Relaxed surfaces of Ba3Ti2O7 (Fmm2)

Miller indices refer to the conventional cell with roughly a = 5.7 Å, b = 21.5 Å, c = 5.8 Å. A slab's termination, or an adsorbate's site, needn't be the most stable one. Unless it was free, the lattice is the bulk crystal's, which may come from another functional.

A (010) slab (3 Ba, 7 O and 2 Ti atoms), relaxed in r2SCAN:
12
Lattice="4.0342 0 0 -0.0121 4.0342 0 0 0 23.7047" pbc="T T F"
O 2.069 1.959 7.923
Ba 4.022 0.012 7.968
O 0.066 1.976 9.833
Ti 1.963 2.065 9.821
O 2.046 3.962 9.833
Ba 4.03 0.004 11.852
O 2.063 1.966 11.852
O 0.066 1.976 13.872
Ti 1.963 2.065 13.884
O 2.046 3.962 13.872
Ba 4.022 0.012 15.737
O 2.069 1.959 15.781
